Relaxed structures from a DFT study of CH2CNHCH adsorbed on Co(0001)

They can include metastable forms and reference structures, such as a clean host or a free molecule. Learned potentials proposed many of the starting structures, and made any amorphous part.

A slab (C3Co64H4N, net moment 102.6 μB), relaxed in rev-vdW-DF2 with the first 32 atoms held:
72
Lattice="9.913 0 0 -4.9565 8.5849 0 0 0 22.5" pbc="T T F"
Co 0 1.431 6
Co 2.478 1.431 6
Co 4.957 1.431 6
Co 7.435 1.431 6
Co -1.239 3.577 6
Co 1.239 3.577 6
Co 3.717 3.577 6
Co 6.196 3.577 6
Co -2.478 5.723 6
Co 0 5.723 6
Co 2.478 5.723 6
Co 4.957 5.723 6
Co -3.717 7.87 6
Co -1.239 7.87 6
Co 1.239 7.87 6
Co 3.717 7.87 6
Co 1.239 0.715 8.001
Co 3.717 0.715 8.001
Co 6.196 0.715 8.001
Co 8.674 0.715 8.001
Co 0 2.862 8.001
Co 2.478 2.862 8.001
Co 4.957 2.862 8.001
Co 7.435 2.862 8.001
Co -1.239 5.008 8.001
Co 1.239 5.008 8.001
Co 3.717 5.008 8.001
Co 6.196 5.008 8.001
Co -2.478 7.154 8.001
Co 0 7.154 8.001
Co 2.478 7.154 8.001
Co 4.957 7.154 8.001
Co 0.021 1.421 10.049
Co 2.474 1.42 10.04
Co 4.963 1.433 10.03
Co 7.439 1.428 10.035
Co -1.234 3.574 10.042
Co 1.248 3.575 10.035
Co 3.722 3.574 10.037
Co 6.204 3.577 10.023
Co -2.481 5.72 10.048
Co 0.003 5.717 10.043
Co 2.486 5.721 10.037
Co 4.969 5.721 10.043
Co -1.234 7.868 10.028
Co 1.248 7.867 10.033
Co 3.726 7.866 10.023
Co -3.715 7.873 10.067
Co 3.744 0.737 11.954
Co 6.194 0.717 11.976
Co 8.654 0.728 11.951
Co 7.429 2.846 11.965
Co 0.002 2.87 11.965
Co 2.479 2.857 11.975
Co 4.962 2.874 11.974
Co -1.22 5.013 12.008
Co 1.244 5.005 11.975
Co 3.718 5 11.98
Co 6.171 4.968 12.042
Co 2.485 7.148 11.975
Co 4.895 7.129 12.016
Co -2.401 7.174 12.015
Co 0.041 7.163 11.965
Co 1.235 0.738 12.075
C -2.692 5.701 13.443
C -4.071 7.75 13.547
N -3.022 6.938 14.026
C 0.766 0.476 14.089
H -1.976 5.164 14.102
H -0.237 0.872 14.281
H 1.521 0.839 14.802
H -2.477 7.276 14.831

A slab (C3Co64H4N, net moment 102.3 μB), relaxed in rev-vdW-DF2 with the first 32 atoms held:
72
Lattice="9.913 0 0 -4.9565 8.5849 0 0 0 22.5" pbc="T T F"
Co 0 1.431 6
Co 2.478 1.431 6
Co 4.957 1.431 6
Co 7.435 1.431 6
Co -1.239 3.577 6
Co 1.239 3.577 6
Co 3.717 3.577 6
Co 6.196 3.577 6
Co -2.478 5.723 6
Co 0 5.723 6
Co 2.478 5.723 6
Co 4.957 5.723 6
Co -3.717 7.87 6
Co -1.239 7.87 6
Co 1.239 7.87 6
Co 3.717 7.87 6
Co 1.239 0.715 8.001
Co 3.717 0.715 8.001
Co 6.196 0.715 8.001
Co 8.674 0.715 8.001
Co 0 2.862 8.001
Co 2.478 2.862 8.001
Co 4.957 2.862 8.001
Co 7.435 2.862 8.001
Co -1.239 5.008 8.001
Co 1.239 5.008 8.001
Co 3.717 5.008 8.001
Co 6.196 5.008 8.001
Co -2.478 7.154 8.001
Co 0 7.154 8.001
Co 2.478 7.154 8.001
Co 4.957 7.154 8.001
Co 0.015 1.426 10.019
Co 2.478 1.419 10.009
Co 4.959 1.427 10.033
Co 7.446 1.425 10.029
Co -1.226 3.572 10.042
Co 3.713 3.585 10.05
Co 6.205 3.579 10.024
Co -2.468 5.721 10.048
Co 0.009 5.722 10.044
Co 4.949 5.715 10.047
Co -3.712 7.86 10.041
Co -1.234 7.868 10.033
Co 1.247 7.865 10.028
Co 3.728 7.867 10.034
Co 1.244 3.564 10.065
Co 2.49 5.712 10.052
Co 1.244 0.73 11.967
Co 3.72 0.72 11.971
Co 6.206 0.714 11.972
Co 8.689 0.732 11.971
Co -0.028 2.847 12.042
Co 2.519 2.811 12.011
Co 4.989 2.845 11.952
Co 7.427 2.848 11.958
Co -1.238 5.013 12.01
Co 6.212 5.013 11.967
Co 1.226 5.074 12.018
Co -2.471 7.163 11.981
Co 0 7.195 11.967
Co 2.49 7.191 11.961
Co 4.961 7.16 11.98
Co 3.757 5.019 12.075
C 0.115 4.063 13.476
C 2.582 3.916 13.552
N 1.356 4.409 14.037
H -0.697 4.405 14.149
C 3.778 4.479 14.086
H 4.627 3.813 14.275
H 1.377 5.045 14.846
H 3.712 5.314 14.8

A slab (C3Co64H4N, net moment 102.6 μB), relaxed in rev-vdW-DF2 with the first 32 atoms held:
72
Lattice="9.913 0 0 -4.9565 8.5849 0 0 0 22.5" pbc="T T F"
Co 0 1.431 6
Co 2.478 1.431 6
Co 4.957 1.431 6
Co 7.435 1.431 6
Co -1.239 3.577 6
Co 1.239 3.577 6
Co 3.717 3.577 6
Co 6.196 3.577 6
Co -2.478 5.723 6
Co 0 5.723 6
Co 2.478 5.723 6
Co 4.957 5.723 6
Co -3.717 7.87 6
Co -1.239 7.87 6
Co 1.239 7.87 6
Co 3.717 7.87 6
Co 1.239 0.715 8.001
Co 3.717 0.715 8.001
Co 6.196 0.715 8.001
Co 8.674 0.715 8.001
Co 0 2.862 8.001
Co 2.478 2.862 8.001
Co 4.957 2.862 8.001
Co 7.435 2.862 8.001
Co -1.239 5.008 8.001
Co 1.239 5.008 8.001
Co 3.717 5.008 8.001
Co 6.196 5.008 8.001
Co -2.478 7.154 8.001
Co 0 7.154 8.001
Co 2.478 7.154 8.001
Co 4.957 7.154 8.001
Co 0.003 1.427 10.035
Co 2.483 1.436 10.041
Co 4.968 1.425 10.022
Co 7.438 1.43 10.032
Co 1.243 3.575 10.042
Co 3.725 3.583 10.048
Co -2.471 5.716 10.028
Co 0.006 5.716 10.039
Co 2.49 5.714 10.031
Co 4.958 5.714 10.042
Co -3.713 7.868 10.036
Co -1.236 7.864 10.03
Co 1.247 7.858 10.033
Co 3.723 7.866 10.037
Co -1.247 3.569 10.056
Co 6.204 3.572 10.054
Co 1.24 0.722 11.973
Co 3.715 0.683 11.956
Co 6.213 0.678 11.96
Co 8.671 0.726 11.98
Co 4.939 2.784 12.007
Co 0 2.857 11.972
Co 2.476 2.85 12.002
Co -1.213 5.025 11.979
Co 1.238 5.015 11.968
Co 6.228 5.082 12.003
Co 2.495 7.14 11.977
Co -2.478 7.174 11.972
Co 0.014 7.16 11.972
Co 4.95 7.171 11.973
Co 7.437 2.833 12.073
Co 3.728 5.041 12.06
C 3.958 3.81 13.487
C 6.481 3.785 13.465
N 5.19 3.33 13.96
C 7.005 5.012 13.955
H -1.813 5.12 14.06
H 3.147 3.447 14.152
H 5.203 2.615 14.696
H 6.444 5.614 14.683

A slab (C3Co64H4N, net moment 102.3 μB), relaxed in rev-vdW-DF2 with the first 32 atoms held:
72
Lattice="9.913 0 0 -4.9565 8.5849 0 0 0 22.5" pbc="T T F"
Co 0 1.431 6
Co 2.478 1.431 6
Co 4.957 1.431 6
Co 7.435 1.431 6
Co -1.239 3.577 6
Co 1.239 3.577 6
Co 3.717 3.577 6
Co 6.196 3.577 6
Co -2.478 5.723 6
Co 0 5.723 6
Co 2.478 5.723 6
Co 4.957 5.723 6
Co -3.717 7.87 6
Co -1.239 7.87 6
Co 1.239 7.87 6
Co 3.717 7.87 6
Co 1.239 0.715 8.001
Co 3.717 0.715 8.001
Co 6.196 0.715 8.001
Co 8.674 0.715 8.001
Co 0 2.862 8.001
Co 2.478 2.862 8.001
Co 4.957 2.862 8.001
Co 7.435 2.862 8.001
Co -1.239 5.008 8.001
Co 1.239 5.008 8.001
Co 3.717 5.008 8.001
Co 6.196 5.008 8.001
Co -2.478 7.154 8.001
Co 0 7.154 8.001
Co 2.478 7.154 8.001
Co 4.957 7.154 8.001
Co 0.009 1.433 10.034
Co 2.478 1.423 10.021
Co 4.963 1.434 10.039
Co 7.444 1.429 10.034
Co 3.72 3.582 10.045
Co 6.203 3.574 10.041
Co -2.476 5.716 10.037
Co 0.004 5.716 10.029
Co 2.486 5.713 10.042
Co 4.953 5.714 10.028
Co -3.717 7.858 10.032
Co -1.234 7.863 10.031
Co 1.244 7.868 10.036
Co 3.722 7.868 10.036
Co -1.218 3.568 10.055
Co 1.242 3.572 10.055
Co 1.231 0.678 11.96
Co 3.729 0.681 11.956
Co 6.206 0.723 11.972
Co 8.688 0.73 11.977
Co 2.504 2.78 12.004
Co 4.967 2.847 11.998
Co 7.444 2.859 11.973
Co -1.263 5.028 11.97
Co 6.201 5.015 11.966
Co 1.216 5.086 12.011
Co 4.945 7.139 11.977
Co -2.487 7.16 11.973
Co 0.005 7.173 11.973
Co 2.491 7.172 11.97
Co 0.007 2.844 12.082
Co 3.716 5.037 12.058
C 0.966 3.795 13.475
C 3.489 3.797 13.48
N 2.256 3.325 13.958
C 0.471 5.025 13.981
H 4.303 3.427 14.138
H -0.619 5.164 14.084
H 2.24 2.612 14.696
H 1.054 5.605 14.709
